Relaxed point defects in Ca5Ga6O14 (Cmc21)

Each is one defect in a periodic cell, named by the atoms that it adds and removes. Nearby atoms may have rearranged, and its site needn't be the most stable one. Unless it was free, the lattice is the bulk crystal's, which may come from another functional.

One interstitial Na atom (Ca20Ga24NaO56, charge +1), relaxed in r2SCAN:
101
Lattice="0 -11.2692 0 11.4901 0 0 5.745 -5.6346 10.4729" pbc="T T T"
Ca 5.735 -5.335 0.011
Ca 1.626 -7.754 0.463
Ca 9.823 -7.764 0.46
Ca 4.087 -2.065 0.48
Ca 7.383 -2.072 0.479
Na 11.482 -3.092 0.834
O 5.731 -11.419 1.12
O 11.48 -5.623 1.124
O 11.47 -9.015 1.379
O 5.734 -3.372 1.372
O 2.715 -11.578 1.624
O 8.752 -11.581 1.625
O 3.048 -5.937 1.592
O 8.416 -5.94 1.594
O 2.296 -3.138 1.649
O 9.174 -3.143 1.649
O 3.282 -8.756 1.697
O 8.172 -8.762 1.699
O 5.732 -6.885 1.808
O 11.477 -1.204 1.89
Ga 4.084 -7.257 2.487
Ga 7.378 -7.259 2.49
Ga 1.682 -1.572 2.542
Ga 9.784 -1.576 2.543
Ga 8.654 -10.152 2.827
Ga 2.812 -10.148 2.826
Ga 2.892 -4.518 2.795
Ga 8.573 -4.52 2.796
Ga 5.733 -11.284 2.923
Ga 11.478 -5.652 2.933
Ga 11.477 -9.044 3.204
Ga 5.733 -3.395 3.191
O 5.731 -12.929 3.846
O 4.292 -10.533 3.844
O 7.174 -10.536 3.845
O 11.479 -7.303 3.833
O 10.03 -4.906 3.847
O 12.926 -4.905 3.846
O 10.036 -9.899 3.982
O 12.918 -9.9 3.979
O 4.269 -4.224 3.95
O 7.199 -4.219 3.953
O 9.608 -12.976 4.331
O 13.345 -12.973 4.331
O 3.883 -7.332 4.293
O 7.581 -7.332 4.295
Ca 3.93 -12.409 5.225
Ca 7.533 -12.41 5.225
Ca 11.481 -11.594 5.241
Ca 9.651 -6.779 5.218
Ca 13.304 -6.778 5.22
Ca 5.735 -5.955 5.229
Ca 4.096 -9.215 5.712
Ca 7.37 -9.216 5.712
Ca 9.843 -3.598 5.731
Ca 13.106 -3.598 5.73
O 5.731 -11.116 6.383
O 11.473 -5.508 6.366
O 11.475 -13.526 6.634
O 5.733 -7.904 6.617
O 8.183 -13.81 6.928
O 14.765 -13.809 6.927
O 8.774 -10.972 6.858
O 14.179 -10.972 6.856
O 9.009 -8.154 6.949
O 8.413 -5.359 6.856
O 14.526 -5.354 6.857
O 11.479 -10.005 6.972
O 13.948 -8.154 6.951
O 5.727 -4.403 7.037
Ga 7.377 -15.299 7.718
Ga 15.569 -15.299 7.718
Ga 9.846 -9.646 7.688
Ga 13.11 -9.646 7.691
Ga 8.688 -12.411 8.026
Ga 14.265 -12.409 8.025
Ga 8.519 -6.756 8.076
Ga 14.43 -6.753 8.076
Ga 5.731 -11.279 8.184
Ga 11.475 -5.649 8.169
Ga 5.73 -7.922 8.422
Ga 11.476 -13.523 8.454
O 7.178 -12.08 9.049
O 15.778 -12.089 9.049
O 11.477 -15.264 9.083
O 10.02 -6.386 9.083
O 12.927 -6.394 9.083
O 10.02 -12.685 9.24
O 12.929 -12.677 9.238
O 5.723 -9.644 9.161
O 7.168 -7.107 9.269
O 15.79 -7.088 9.262
O 7.568 -15.255 9.533
O 15.371 -15.257 9.532
O 9.718 -9.581 9.507
O 13.245 -9.584 9.509
Ca 9.666 -15.778 10.447
Ca 7.77 -10.307 10.354
Ca 15.191 -10.316 10.36
Ca 17.215 -16.569 10.458
Ca 13.277 -15.789 10.453
